Relaxed structures from a DFT study of Ru(cymene)(tmm) adsorbed on Ru(0001) precovered with 5.0 H per nm²

They can include metastable forms and reference structures, such as a clean host or a free molecule. Learned potentials proposed many of the starting structures, and made any amorphous part.

A slab (C14H28Ru101), relaxed in rev-vdW-DF2 with the first 50 atoms held:
143
Lattice="13.5531 0 0 -6.7765 11.7373 0 0 0 27.5" pbc="T T F"
Ru 0 1.565 6
Ru 2.711 1.565 6
Ru 5.421 1.565 6
Ru 8.132 1.565 6
Ru 10.842 1.565 6
Ru -1.355 3.912 6
Ru 1.355 3.912 6
Ru 4.066 3.912 6
Ru 6.777 3.912 6
Ru 9.487 3.912 6
Ru -2.711 6.26 6
Ru 0 6.26 6
Ru 2.711 6.26 6
Ru 5.421 6.26 6
Ru 8.132 6.26 6
Ru -4.066 8.607 6
Ru -1.355 8.607 6
Ru 1.355 8.607 6
Ru 4.066 8.607 6
Ru 6.776 8.607 6
Ru -5.421 10.955 6
Ru -2.711 10.955 6
Ru 0 10.955 6
Ru 2.711 10.955 6
Ru 5.421 10.955 6
Ru 1.355 0.782 8.138
Ru 4.066 0.782 8.138
Ru 6.777 0.782 8.138
Ru 9.487 0.782 8.138
Ru 12.198 0.782 8.138
Ru 0 3.13 8.138
Ru 2.711 3.13 8.138
Ru 5.421 3.13 8.138
Ru 8.132 3.13 8.138
Ru 10.843 3.13 8.138
Ru -1.355 5.477 8.138
Ru 1.355 5.477 8.138
Ru 4.066 5.477 8.138
Ru 6.777 5.477 8.138
Ru 9.487 5.477 8.138
Ru -2.711 7.825 8.138
Ru 0 7.825 8.138
Ru 2.711 7.825 8.138
Ru 5.421 7.825 8.138
Ru 8.132 7.825 8.138
Ru -4.066 10.172 8.138
Ru -1.355 10.172 8.138
Ru 1.355 10.172 8.138
Ru 4.066 10.172 8.138
Ru 6.777 10.172 8.138
Ru 0 1.562 10.255
Ru 2.716 1.559 10.26
Ru 5.424 1.568 10.255
Ru 8.127 1.57 10.271
Ru 10.836 1.573 10.278
Ru -1.364 3.912 10.278
Ru 1.354 3.906 10.278
Ru 4.064 3.907 10.265
Ru 6.778 3.904 10.276
Ru 9.484 3.916 10.27
Ru -2.715 6.261 10.273
Ru -0.006 6.258 10.28
Ru 2.716 6.262 10.267
Ru 5.421 6.259 10.263
Ru 8.142 6.264 10.28
Ru -4.068 8.604 10.258
Ru -1.355 8.608 10.267
Ru 1.353 8.606 10.256
Ru 4.066 8.6 10.268
Ru 6.782 8.608 10.262
Ru -5.418 10.957 10.273
Ru -2.711 10.954 10.273
Ru -0.001 10.955 10.271
Ru 2.711 10.958 10.275
Ru 5.426 10.956 10.279
Ru 9.481 0.746 12.333
Ru 4.077 0.799 12.35
Ru 0.013 3.112 12.339
Ru 5.4 3.101 12.317
Ru -1.332 5.519 12.343
Ru 6.756 5.489 12.317
Ru 0.002 7.825 12.331
Ru 2.67 7.85 12.348
Ru -2.693 7.86 12.324
Ru 8.149 7.859 12.321
Ru 1.363 0.8 12.369
Ru 6.755 0.773 12.351
Ru 12.211 0.794 12.354
Ru 2.721 3.116 12.352
Ru 8.107 3.111 12.378
Ru 10.847 3.131 12.388
Ru 1.351 5.484 12.371
Ru 4.062 5.467 12.361
Ru 9.492 5.511 12.385
Ru 5.422 7.833 12.362
Ru -4.05 10.138 12.355
Ru 6.798 10.147 12.374
Ru -1.359 10.154 12.361
Ru 1.361 10.153 12.357
Ru 4.035 10.16 12.368
H 0.031 0.015 13.417
H 2.741 0.008 13.411
H 0.012 4.73 13.414
H 2.744 4.684 13.43
H 4.078 7.031 13.404
H 5.445 9.348 13.433
H 0.001 10.959 13.43
H 4.031 11.719 13.416
H 6.377 5.708 14.159
C 9.486 2.527 14.736
C 8.206 3.226 14.695
C 10.774 3.206 14.724
C 10.696 4.659 14.723
C 9.438 5.397 14.697
H -0.619 2.94 14.799
H 9.469 1.444 14.891
C 8.185 4.673 14.896
H -1.937 5.23 14.884
H 12.002 1.436 14.964
H 7.326 2.642 14.963
H 9.489 6.451 14.965
C 12.019 2.503 15.237
H 5.529 3.691 15.2
C 6.889 5.411 15.15
H 7.674 7.459 15.21
C 5.806 4.563 15.815
C 7.067 6.773 15.823
H 4.894 5.166 15.932
H 6.083 7.248 15.945
H -1.44 2.574 16.331
Ru 9.49 3.928 16.491
H 6.13 4.213 16.805
H 7.536 6.666 16.811
H 10.573 1.88 18.037
C 9.642 2.452 18.067
H -1.756 4.068 18.052
C 10.822 4.561 18.077
H 8.735 1.863 18.219
H -2.706 5.641 18.237
C 8.428 4.514 18.317
C 9.67 3.818 18.514
H 7.494 3.978 18.498
H 8.395 5.588 18.508

A slab (C14H28Ru101), relaxed in rev-vdW-DF2 with the first 50 atoms held:
143
Lattice="13.5531 0 0 -6.7765 11.7373 0 0 0 27.5" pbc="T T F"
Ru 0 1.565 6
Ru 2.711 1.565 6
Ru 5.421 1.565 6
Ru 8.132 1.565 6
Ru 10.842 1.565 6
Ru -1.355 3.912 6
Ru 1.355 3.912 6
Ru 4.066 3.912 6
Ru 6.777 3.912 6
Ru 9.487 3.912 6
Ru -2.711 6.26 6
Ru 0 6.26 6
Ru 2.711 6.26 6
Ru 5.421 6.26 6
Ru 8.132 6.26 6
Ru -4.066 8.607 6
Ru -1.355 8.607 6
Ru 1.355 8.607 6
Ru 4.066 8.607 6
Ru 6.776 8.607 6
Ru -5.421 10.955 6
Ru -2.711 10.955 6
Ru 0 10.955 6
Ru 2.711 10.955 6
Ru 5.421 10.955 6
Ru 1.355 0.782 8.138
Ru 4.066 0.782 8.138
Ru 6.777 0.782 8.138
Ru 9.487 0.782 8.138
Ru 12.198 0.782 8.138
Ru 0 3.13 8.138
Ru 2.711 3.13 8.138
Ru 5.421 3.13 8.138
Ru 8.132 3.13 8.138
Ru 10.843 3.13 8.138
Ru -1.355 5.477 8.138
Ru 1.355 5.477 8.138
Ru 4.066 5.477 8.138
Ru 6.777 5.477 8.138
Ru 9.487 5.477 8.138
Ru -2.711 7.825 8.138
Ru 0 7.825 8.138
Ru 2.711 7.825 8.138
Ru 5.421 7.825 8.138
Ru 8.132 7.825 8.138
Ru -4.066 10.172 8.138
Ru -1.355 10.172 8.138
Ru 1.355 10.172 8.138
Ru 4.066 10.172 8.138
Ru 6.777 10.172 8.138
Ru 0 1.565 10.247
Ru 2.71 1.557 10.267
Ru 5.422 1.567 10.258
Ru 8.127 1.566 10.273
Ru 10.837 1.572 10.28
Ru -1.363 3.913 10.282
Ru 1.355 3.906 10.279
Ru 4.067 3.908 10.265
Ru 6.779 3.903 10.278
Ru 9.484 3.913 10.269
Ru -2.714 6.256 10.268
Ru -0.005 6.253 10.273
Ru 2.717 6.262 10.267
Ru 5.422 6.258 10.263
Ru 8.141 6.263 10.277
Ru -4.066 8.606 10.264
Ru -1.355 8.607 10.277
Ru 1.355 8.607 10.262
Ru 4.065 8.601 10.265
Ru 6.781 8.609 10.263
Ru -5.418 10.96 10.263
Ru -2.712 10.955 10.277
Ru 0 10.953 10.271
Ru 2.715 10.963 10.27
Ru 5.426 10.957 10.281
Ru 9.46 0.74 12.341
Ru 1.34 0.794 12.346
Ru 6.746 0.767 12.325
Ru 12.23 0.781 12.337
Ru 0.019 3.1 12.337
Ru 5.401 3.105 12.321
Ru -1.33 5.522 12.341
Ru 6.757 5.489 12.317
Ru -2.708 7.827 12.344
Ru 2.685 7.838 12.348
Ru 8.132 7.849 12.321
Ru 1.365 10.17 12.349
Ru 4.09 0.81 12.358
Ru 2.727 3.111 12.352
Ru 8.106 3.109 12.382
Ru 10.848 3.127 12.386
Ru 1.354 5.486 12.371
Ru 4.064 5.466 12.362
Ru 9.488 5.505 12.378
Ru 0.019 7.813 12.351
Ru 5.429 7.833 12.361
Ru -4.086 10.157 12.379
Ru -1.337 10.179 12.376
Ru 4.055 10.169 12.369
Ru 6.8 10.164 12.351
H 2.693 0.013 13.406
H 0.015 4.715 13.408
H 2.74 4.68 13.428
H 4.088 7.034 13.41
H -2.732 9.38 13.427
H 0.033 9.398 13.433
H 5.444 9.372 13.427
H 4.041 11.707 13.406
H 6.428 5.732 14.172
C 9.447 2.475 14.72
C 10.754 3.117 14.708
C 8.188 3.213 14.696
C 10.716 4.572 14.715
C 9.48 5.348 14.694
H 12.02 1.35 14.807
H 9.398 1.392 14.876
H -0.648 2.891 14.886
C 8.209 4.659 14.902
H -1.901 5.115 14.874
H 7.293 2.654 14.966
H 9.564 6.398 14.97
C 11.983 2.378 15.208
H 5.53 3.75 15.237
C 6.935 5.432 15.162
H 7.77 7.459 15.192
C 5.835 4.618 15.843
C 7.157 6.793 15.821
H 4.941 5.247 15.963
H 6.188 7.294 15.956
H 12.006 2.304 16.306
Ru 9.502 3.874 16.486
H 6.158 4.267 16.833
H 7.641 6.683 16.802
H 10.522 1.784 18.024
H -1.733 3.93 18.03
C 9.612 2.388 18.057
C 10.863 4.457 18.066
H 8.686 1.832 18.211
H -2.627 5.535 18.23
C 8.469 4.489 18.317
C 9.689 3.752 18.507
H 7.52 3.983 18.506
H 8.473 5.564 18.509

A slab (C14H28Ru101), relaxed in rev-vdW-DF2 with the first 50 atoms held:
143
Lattice="13.5531 0 0 -6.7765 11.7373 0 0 0 27.5" pbc="T T F"
Ru 0 1.565 6
Ru 2.711 1.565 6
Ru 5.421 1.565 6
Ru 8.132 1.565 6
Ru 10.842 1.565 6
Ru -1.355 3.912 6
Ru 1.355 3.912 6
Ru 4.066 3.912 6
Ru 6.777 3.912 6
Ru 9.487 3.912 6
Ru -2.711 6.26 6
Ru 0 6.26 6
Ru 2.711 6.26 6
Ru 5.421 6.26 6
Ru 8.132 6.26 6
Ru -4.066 8.607 6
Ru -1.355 8.607 6
Ru 1.355 8.607 6
Ru 4.066 8.607 6
Ru 6.776 8.607 6
Ru -5.421 10.955 6
Ru -2.711 10.955 6
Ru 0 10.955 6
Ru 2.711 10.955 6
Ru 5.421 10.955 6
Ru 1.355 0.782 8.138
Ru 4.066 0.782 8.138
Ru 6.777 0.782 8.138
Ru 9.487 0.782 8.138
Ru 12.198 0.782 8.138
Ru 0 3.13 8.138
Ru 2.711 3.13 8.138
Ru 5.421 3.13 8.138
Ru 8.132 3.13 8.138
Ru 10.843 3.13 8.138
Ru -1.355 5.477 8.138
Ru 1.355 5.477 8.138
Ru 4.066 5.477 8.138
Ru 6.777 5.477 8.138
Ru 9.487 5.477 8.138
Ru -2.711 7.825 8.138
Ru 0 7.825 8.138
Ru 2.711 7.825 8.138
Ru 5.421 7.825 8.138
Ru 8.132 7.825 8.138
Ru -4.066 10.172 8.138
Ru -1.355 10.172 8.138
Ru 1.355 10.172 8.138
Ru 4.066 10.172 8.138
Ru 6.777 10.172 8.138
Ru -0.001 1.564 10.251
Ru 2.709 1.563 10.269
Ru 5.428 1.569 10.259
Ru 8.133 1.569 10.274
Ru 10.842 1.571 10.28
Ru -1.362 3.914 10.275
Ru 1.357 3.907 10.268
Ru 4.069 3.905 10.257
Ru 6.779 3.902 10.281
Ru 9.484 3.913 10.267
Ru -2.711 6.26 10.271
Ru -0.001 6.257 10.279
Ru 2.714 6.263 10.259
Ru 5.421 6.26 10.266
Ru 8.142 6.263 10.275
Ru -4.068 8.603 10.258
Ru -1.356 8.61 10.273
Ru 1.354 8.608 10.256
Ru 4.067 8.604 10.268
Ru 6.779 8.61 10.266
Ru -5.418 10.954 10.264
Ru -2.71 10.958 10.27
Ru 0.003 10.953 10.259
Ru 2.712 10.96 10.279
Ru 5.426 10.957 10.28
Ru 6.784 0.741 12.346
Ru 9.466 0.739 12.343
Ru 1.351 0.784 12.34
Ru 12.236 0.776 12.336
Ru 0.034 3.114 12.314
Ru -1.322 5.486 12.345
Ru 6.766 5.495 12.315
Ru 2.691 7.831 12.341
Ru -2.729 7.853 12.347
Ru 8.143 7.856 12.321
Ru -4.077 10.16 12.347
Ru 1.353 10.169 12.326
Ru 4.064 0.765 12.37
Ru 2.678 3.143 12.35
Ru 5.41 3.119 12.377
Ru 8.122 3.12 12.377
Ru 10.862 3.131 12.383
Ru 1.361 5.467 12.35
Ru 4.051 5.481 12.357
Ru 9.499 5.513 12.374
Ru 0.019 7.833 12.392
Ru 5.433 7.824 12.364
Ru -1.338 10.177 12.353
Ru 4.057 10.171 12.375
Ru 6.799 10.164 12.352
H 5.455 1.542 13.431
H 4.058 3.939 13.425
H 0.047 6.256 13.444
H 4.065 7.024 13.427
H -1.368 8.622 13.429
H 5.446 9.369 13.425
H -4.07 11.73 13.436
H 4.056 11.715 13.411
H 6.447 5.624 14.2
C 9.602 2.532 14.722
H -0.506 3.049 14.73
C 8.315 3.221 14.707
C 10.882 3.224 14.685
C 10.791 4.677 14.676
C 9.524 5.402 14.682
H 12.188 1.49 14.838
H -1.843 5.254 14.828
H 9.598 1.45 14.884
C 8.285 4.666 14.917
H 7.446 2.627 14.99
H 9.571 6.457 14.952
H 7.744 7.457 15.145
C -1.396 2.546 15.157
C 6.988 5.397 15.189
H 5.689 3.641 15.396
C 7.17 6.784 15.804
C 5.943 4.566 15.934
H 6.185 7.25 15.947
H 5.014 5.148 16.019
H -1.289 2.571 16.253
Ru 9.633 3.943 16.481
H 7.677 6.719 16.777
H 6.295 4.31 16.942
H 10.766 1.917 18.022
H -1.569 4.108 17.971
C -2.545 4.599 18.019
C 9.835 2.486 18.069
H -2.519 5.681 18.163
H 8.934 1.897 18.256
C 8.622 4.55 18.325
C 9.871 3.859 18.497
H 7.697 4.012 18.543
H 8.589 5.627 18.501

A slab (C14H28Ru101), relaxed in rev-vdW-DF2 with the first 50 atoms held:
143
Lattice="13.5531 0 0 -6.7765 11.7373 0 0 0 27.5" pbc="T T F"
Ru 0 1.565 6
Ru 2.711 1.565 6
Ru 5.421 1.565 6
Ru 8.132 1.565 6
Ru 10.842 1.565 6
Ru -1.355 3.912 6
Ru 1.355 3.912 6
Ru 4.066 3.912 6
Ru 6.777 3.912 6
Ru 9.487 3.912 6
Ru -2.711 6.26 6
Ru 0 6.26 6
Ru 2.711 6.26 6
Ru 5.421 6.26 6
Ru 8.132 6.26 6
Ru -4.066 8.607 6
Ru -1.355 8.607 6
Ru 1.355 8.607 6
Ru 4.066 8.607 6
Ru 6.776 8.607 6
Ru -5.421 10.955 6
Ru -2.711 10.955 6
Ru 0 10.955 6
Ru 2.711 10.955 6
Ru 5.421 10.955 6
Ru 1.355 0.782 8.138
Ru 4.066 0.782 8.138
Ru 6.777 0.782 8.138
Ru 9.487 0.782 8.138
Ru 12.198 0.782 8.138
Ru 0 3.13 8.138
Ru 2.711 3.13 8.138
Ru 5.421 3.13 8.138
Ru 8.132 3.13 8.138
Ru 10.843 3.13 8.138
Ru -1.355 5.477 8.138
Ru 1.355 5.477 8.138
Ru 4.066 5.477 8.138
Ru 6.777 5.477 8.138
Ru 9.487 5.477 8.138
Ru -2.711 7.825 8.138
Ru 0 7.825 8.138
Ru 2.711 7.825 8.138
Ru 5.421 7.825 8.138
Ru 8.132 7.825 8.138
Ru -4.066 10.172 8.138
Ru -1.355 10.172 8.138
Ru 1.355 10.172 8.138
Ru 4.066 10.172 8.138
Ru 6.777 10.172 8.138
Ru 0.001 1.565 10.246
Ru 2.711 1.558 10.269
Ru 5.422 1.568 10.257
Ru 8.127 1.568 10.273
Ru 10.839 1.572 10.282
Ru -1.362 3.912 10.281
Ru 1.355 3.906 10.278
Ru 4.066 3.91 10.264
Ru 6.779 3.903 10.276
Ru 9.485 3.915 10.268
Ru -2.713 6.255 10.268
Ru -0.004 6.256 10.28
Ru 2.718 6.262 10.267
Ru 5.421 6.259 10.265
Ru 8.142 6.263 10.278
Ru -4.067 8.605 10.262
Ru -1.355 8.608 10.27
Ru 1.357 8.607 10.255
Ru 4.068 8.6 10.266
Ru 6.781 8.609 10.264
Ru -5.418 10.959 10.265
Ru -2.709 10.953 10.276
Ru 0.002 10.955 10.267
Ru 2.712 10.959 10.277
Ru 5.428 10.957 10.279
Ru 9.482 0.747 12.336
Ru 1.342 0.793 12.346
Ru 6.75 0.774 12.35
Ru 12.232 0.781 12.337
Ru 0.019 3.099 12.336
Ru 5.403 3.101 12.318
Ru -1.327 5.518 12.342
Ru 6.758 5.489 12.318
Ru -2.69 7.838 12.34
Ru 0.016 7.82 12.329
Ru 2.672 7.85 12.348
Ru 8.131 7.848 12.322
Ru 4.073 0.815 12.351
Ru 2.729 3.115 12.353
Ru 8.108 3.108 12.377
Ru 10.85 3.129 12.387
Ru 1.353 5.486 12.371
Ru 4.063 5.467 12.363
Ru 9.489 5.507 12.38
Ru 5.431 7.832 12.364
Ru -4.083 10.157 12.376
Ru -1.335 10.159 12.378
Ru 1.363 10.152 12.356
Ru 4.057 10.171 12.368
Ru 6.799 10.164 12.352
H 2.69 0.012 13.41
H 0.016 4.719 13.408
H 2.74 4.684 13.431
H 4.081 7.037 13.403
H -2.711 9.365 13.443
H 5.444 9.369 13.428
H 0.015 10.973 13.445
H 4.05 11.71 13.413
H 6.402 5.693 14.168
C 9.484 2.487 14.723
C 8.211 3.2 14.692
C 10.778 3.153 14.709
C 10.714 4.607 14.712
C 9.463 5.359 14.692
H 12.051 1.396 14.844
H 9.456 1.404 14.879
H -0.618 2.939 14.855
C 8.204 4.647 14.896
H -1.913 5.168 14.872
H 7.327 2.624 14.961
H 9.527 6.412 14.967
C 12.02 2.436 15.211
H 5.542 3.686 15.211
C 6.915 5.394 15.157
H 7.715 7.436 15.21
C 5.829 4.554 15.827
C 7.108 6.754 15.828
H 4.923 5.164 15.951
H 6.128 7.236 15.958
H 12.065 2.403 16.311
Ru 9.509 3.886 16.486
H 6.157 4.199 16.814
H 7.583 6.645 16.813
H 10.562 1.812 18.022
H -1.726 3.976 18.031
C 9.643 2.402 18.056
C 10.862 4.488 18.065
H 8.725 1.83 18.211
H -2.644 5.567 18.228
C 8.468 4.486 18.317
C 9.698 3.767 18.506
H 7.526 3.966 18.505
H 8.456 5.56 18.51

A slab (C14H28Ru101), relaxed in rev-vdW-DF2 with the first 50 atoms held:
143
Lattice="13.5531 0 0 -6.7765 11.7373 0 0 0 27.5" pbc="T T F"
Ru 0 1.565 6
Ru 2.711 1.565 6
Ru 5.421 1.565 6
Ru 8.132 1.565 6
Ru 10.842 1.565 6
Ru -1.355 3.912 6
Ru 1.355 3.912 6
Ru 4.066 3.912 6
Ru 6.777 3.912 6
Ru 9.487 3.912 6
Ru -2.711 6.26 6
Ru 0 6.26 6
Ru 2.711 6.26 6
Ru 5.421 6.26 6
Ru 8.132 6.26 6
Ru -4.066 8.607 6
Ru -1.355 8.607 6
Ru 1.355 8.607 6
Ru 4.066 8.607 6
Ru 6.776 8.607 6
Ru -5.421 10.955 6
Ru -2.711 10.955 6
Ru 0 10.955 6
Ru 2.711 10.955 6
Ru 5.421 10.955 6
Ru 1.355 0.782 8.138
Ru 4.066 0.782 8.138
Ru 6.777 0.782 8.138
Ru 9.487 0.782 8.138
Ru 12.198 0.782 8.138
Ru 0 3.13 8.138
Ru 2.711 3.13 8.138
Ru 5.421 3.13 8.138
Ru 8.132 3.13 8.138
Ru 10.843 3.13 8.138
Ru -1.355 5.477 8.138
Ru 1.355 5.477 8.138
Ru 4.066 5.477 8.138
Ru 6.777 5.477 8.138
Ru 9.487 5.477 8.138
Ru -2.711 7.825 8.138
Ru 0 7.825 8.138
Ru 2.711 7.825 8.138
Ru 5.421 7.825 8.138
Ru 8.132 7.825 8.138
Ru -4.066 10.172 8.138
Ru -1.355 10.172 8.138
Ru 1.355 10.172 8.138
Ru 4.066 10.172 8.138
Ru 6.777 10.172 8.138
Ru -0.006 1.563 10.257
Ru 2.711 1.562 10.274
Ru 5.421 1.563 10.251
Ru 8.13 1.557 10.267
Ru 10.847 1.563 10.257
Ru -1.354 3.911 10.284
Ru 1.356 3.912 10.272
Ru 4.067 3.913 10.273
Ru 6.777 3.911 10.28
Ru 9.489 3.912 10.28
Ru -2.708 6.256 10.252
Ru 0.005 6.259 10.27
Ru 2.709 6.266 10.254
Ru 5.416 6.256 10.26
Ru 8.132 6.265 10.267
Ru -4.067 8.601 10.277
Ru -1.356 8.605 10.276
Ru 1.356 8.602 10.264
Ru 4.065 8.605 10.276
Ru 6.78 8.606 10.278
Ru -5.418 10.958 10.265
Ru -2.71 10.955 10.28
Ru 0.007 10.959 10.269
Ru 2.707 10.959 10.272
Ru 5.424 10.957 10.276
Ru 12.2 0.79 12.332
Ru 2.716 3.127 12.337
Ru 4.04 5.484 12.349
Ru -2.698 7.813 12.35
Ru 0.005 7.833 12.336
Ru 2.704 7.822 12.332
Ru 5.41 7.818 12.347
Ru 1.34 0.8 12.351
Ru 4.076 0.805 12.354
Ru 6.757 0.793 12.351
Ru 9.503 0.795 12.351
Ru 0.02 3.103 12.354
Ru 5.405 3.106 12.353
Ru 8.136 3.101 12.356
Ru 10.845 3.095 12.357
Ru -1.347 5.493 12.376
Ru 1.377 5.479 12.35
Ru 6.77 5.484 12.36
Ru 9.495 5.487 12.364
Ru 8.132 7.825 12.373
Ru 1.359 10.149 12.352
Ru -4.076 10.167 12.368
Ru -1.327 10.163 12.352
Ru 4.062 10.175 12.351
Ru 6.78 10.182 12.351
H 2.687 0.026 13.41
H -2.705 4.722 13.42
H 0.025 4.706 13.416
H 5.386 4.707 13.404
H 8.138 4.701 13.386
H -2.683 9.361 13.404
H 5.418 9.391 13.428
H 1.357 11.735 13.407
H 7.257 8.256 14.802
H 8.976 3.112 15.053
H 6.702 5.863 15.174
H 6.477 3.575 15.375
C 7.948 7.632 15.381
H -3.469 9.933 15.356
C 7.595 6.269 15.656
H -5.187 10.269 15.664
C -4.306 9.733 16.044
C -4.569 8.259 16.146
C 9.079 3.068 16.151
H 10.114 3.35 16.396
H 8.921 2.023 16.458
C 6.629 3.575 16.467
C 8.362 5.449 16.531
H 6.435 2.551 16.818
C 8.055 3.992 16.829
H 5.881 4.243 16.918
C -3.772 7.449 17.009
H -4.04 10.146 17.027
C 9.434 6.09 17.221
Ru 7.609 7.296 17.589
H 4.837 7.787 17.555
H -2.97 7.904 17.59
H 8.176 3.873 17.923
H 9.986 5.519 17.971
H 6.306 9.736 18.119
C 5.498 7.166 18.165
H 5.142 6.154 18.366
C 6.92 9.054 18.71
C 6.363 7.796 19.124
H 7.683 9.522 19.335
C 7.322 6.902 19.718
H 7.018 5.877 19.943
H 8.101 7.317 20.36

A slab (C14H28Ru101), relaxed in rev-vdW-DF2 with the first 50 atoms held:
143
Lattice="13.5531 0 0 -6.7765 11.7373 0 0 0 27.5" pbc="T T F"
Ru 0 1.565 6
Ru 2.711 1.565 6
Ru 5.421 1.565 6
Ru 8.132 1.565 6
Ru 10.842 1.565 6
Ru -1.355 3.912 6
Ru 1.355 3.912 6
Ru 4.066 3.912 6
Ru 6.776 3.912 6
Ru 9.487 3.912 6
Ru -2.711 6.26 6
Ru 0 6.26 6
Ru 2.711 6.26 6
Ru 5.421 6.26 6
Ru 8.132 6.26 6
Ru -4.066 8.607 6
Ru -1.355 8.607 6
Ru 1.355 8.607 6
Ru 4.066 8.607 6
Ru 6.776 8.607 6
Ru -5.421 10.955 6
Ru -2.711 10.955 6
Ru 0 10.955 6
Ru 2.711 10.955 6
Ru 5.421 10.955 6
Ru 1.355 0.782 8.138
Ru 4.066 0.782 8.138
Ru 6.776 0.782 8.138
Ru 9.487 0.782 8.138
Ru 12.198 0.782 8.138
Ru 0 3.13 8.138
Ru 2.711 3.13 8.138
Ru 5.421 3.13 8.138
Ru 8.132 3.13 8.138
Ru 10.842 3.13 8.138
Ru -1.355 5.477 8.138
Ru 1.355 5.477 8.138
Ru 4.066 5.477 8.138
Ru 6.776 5.477 8.138
Ru 9.487 5.477 8.138
Ru -2.711 7.825 8.138
Ru 0 7.825 8.138
Ru 2.711 7.825 8.138
Ru 5.421 7.825 8.138
Ru 8.132 7.825 8.138
Ru -4.066 10.172 8.138
Ru -1.355 10.172 8.138
Ru 1.355 10.172 8.138
Ru 4.066 10.172 8.138
Ru 6.776 10.172 8.138
Ru -0.006 1.563 10.256
Ru 2.711 1.562 10.274
Ru 5.421 1.563 10.251
Ru 8.13 1.557 10.266
Ru 10.847 1.563 10.257
Ru -1.354 3.911 10.284
Ru 1.356 3.912 10.272
Ru 4.067 3.913 10.274
Ru 6.777 3.911 10.28
Ru 9.489 3.912 10.279
Ru -2.709 6.256 10.252
Ru 0.005 6.259 10.269
Ru 2.709 6.266 10.255
Ru 5.417 6.256 10.26
Ru 8.131 6.265 10.266
Ru -4.068 8.6 10.28
Ru -1.356 8.605 10.277
Ru 1.356 8.602 10.264
Ru 4.065 8.605 10.276
Ru 6.781 8.605 10.278
Ru -5.419 10.958 10.265
Ru -2.71 10.954 10.28
Ru 0.006 10.958 10.269
Ru 2.707 10.959 10.272
Ru 5.424 10.957 10.276
Ru 12.201 0.79 12.332
Ru 2.716 3.127 12.337
Ru 1.376 5.479 12.35
Ru 4.041 5.483 12.35
Ru 0.005 7.833 12.336
Ru 2.703 7.822 12.333
Ru 5.409 7.818 12.346
Ru 1.339 0.801 12.35
Ru 4.077 0.805 12.353
Ru 6.757 0.793 12.351
Ru 9.502 0.795 12.35
Ru 0.019 3.103 12.354
Ru 5.405 3.106 12.353
Ru 8.134 3.101 12.353
Ru 10.845 3.095 12.356
Ru -1.347 5.493 12.376
Ru 6.769 5.483 12.36
Ru 9.494 5.489 12.363
Ru -2.699 7.814 12.352
Ru 8.13 7.824 12.375
Ru 1.359 10.149 12.352
Ru -4.075 10.166 12.369
Ru -1.327 10.163 12.353
Ru 4.062 10.175 12.351
Ru 6.78 10.182 12.35
H 2.689 0.035 13.404
H -2.701 4.73 13.416
H 0.024 4.705 13.416
H 5.389 4.707 13.41
H 8.139 4.696 13.385
H -2.683 9.359 13.41
H 5.416 9.392 13.427
H 1.357 11.736 13.408
H 7.078 8.186 14.886
H 9.378 3.142 15.01
H -3.81 10.123 15.186
H 6.783 5.75 15.268
H 6.858 3.435 15.384
C 7.876 7.625 15.383
C 7.676 6.233 15.668
H -5.5 10.287 15.71
C -4.533 9.833 15.967
C 9.524 3.158 16.104
C -4.638 8.341 16.061
H 10.534 3.55 16.297
H 9.483 2.118 16.46
C 7.047 3.452 16.471
C 8.597 5.479 16.45
H 6.966 2.415 16.827
C 8.437 4.006 16.784
C -3.681 7.599 16.817
H 6.253 4.045 16.949
H -4.184 10.259 16.919
C 9.674 6.212 17.038
H -2.867 8.12 17.322
Ru 7.796 7.235 17.614
H -3.204 5.689 17.719
H 8.596 3.924 17.876
H 5.004 7.492 17.878
C 5.773 6.911 18.392
H 6.362 9.542 18.368
H 5.523 5.867 18.589
C 7.087 8.895 18.866
C 6.679 7.583 19.284
H 7.871 9.405 19.429
C 7.763 6.753 19.741
H 7.567 5.699 19.954
H 8.571 7.21 20.316
